Relaxed structures: VPd2Cu

In VPd2Cu, every V atom was replaced by Cr, Mo, Ta or W. Each began in the structure of VPd2Cu, and the atoms and the lattice relaxed within its symmetry.

VPd2Cu (started in Fmmm), spin-polarized, relaxed in PBEsol (GPAW) (doubtful: it relaxed to a cell whose proportions differ from the given one's by over 8%):
{"group": "I4/mmm", "cell": {"a": 3.807, "c": 7.408}, "sites": [["Cu", "2b", 0, 0, 0.5], ["Pd", "4d", 0, 0.5, 0.25], ["V", "2a", 0, 0, 0]]}

CrPd2Cu (started in Fmmm), spin-polarized, relaxed in PBEsol (GPAW) (doubtful: it relaxed to a cell whose proportions differ from the given one's by over 8%):
{"group": "I4/mmm", "cell": {"a": 3.863, "c": 7.24}, "sites": [["Cr", "2a", 0, 0, 0], ["Cu", "2b", 0, 0, 0.5], ["Pd", "4d", 0, 0.5, 0.25]]}

MoPd2Cu (started in Fmmm), relaxed in PBEsol (GPAW) (doubtful: it relaxed to a cell whose proportions differ from the given one's by over 8%):
{"group": "I4/mmm", "cell": {"a": 3.778, "c": 7.777}, "sites": [["Cu", "2b", 0, 0, 0.5], ["Mo", "2a", 0, 0, 0], ["Pd", "4d", 0, 0.5, 0.25]]}

TaPd2Cu (started in Fmmm), relaxed in PBEsol (GPAW) (doubtful: it relaxed to a cell whose proportions differ from the given one's by over 8%):
{"group": "I4/mmm", "cell": {"a": 3.851, "c": 7.739}, "sites": [["Cu", "2b", 0, 0, 0.5], ["Pd", "4d", 0, 0.5, 0.25], ["Ta", "2a", 0, 0, 0]]}

WPd2Cu (started in Fmmm), relaxed in PBEsol (GPAW) (doubtful: it relaxed to a cell whose proportions differ from the given one's by over 8%):
{"group": "I4/mmm", "cell": {"a": 3.781, "c": 7.779}, "sites": [["Cu", "2b", 0, 0, 0.5], ["Pd", "4d", 0, 0.5, 0.25], ["W", "2a", 0, 0, 0]]}

TaPd2Cu (Fmmm), held on the lattice of VPd2Cu, relaxed in r2SCAN (VASP):
{"group": "Fmmm", "cell": {"a": 5.448, "b": 5.451, "c": 7.448}, "sites": [["Cu", "4b", 0, 0, 0.5], ["Pd", "8f", 0.25, 0.25, 0.25], ["Ta", "4a", 0, 0, 0]]}

TaPd2Cu (started in Fmmm), held on the lattice of VPd2Cu, relaxed in PBEsol (GPAW) (doubtful: it relaxed to a cell whose proportions differ from the given one's by over 8%):
{"group": "I4/mmm", "cell": {"a": 3.807, "c": 7.408}, "sites": [["Cu", "2b", 0, 0, 0.5], ["Pd", "4d", 0, 0.5, 0.25], ["Ta", "2a", 0, 0, 0]]}
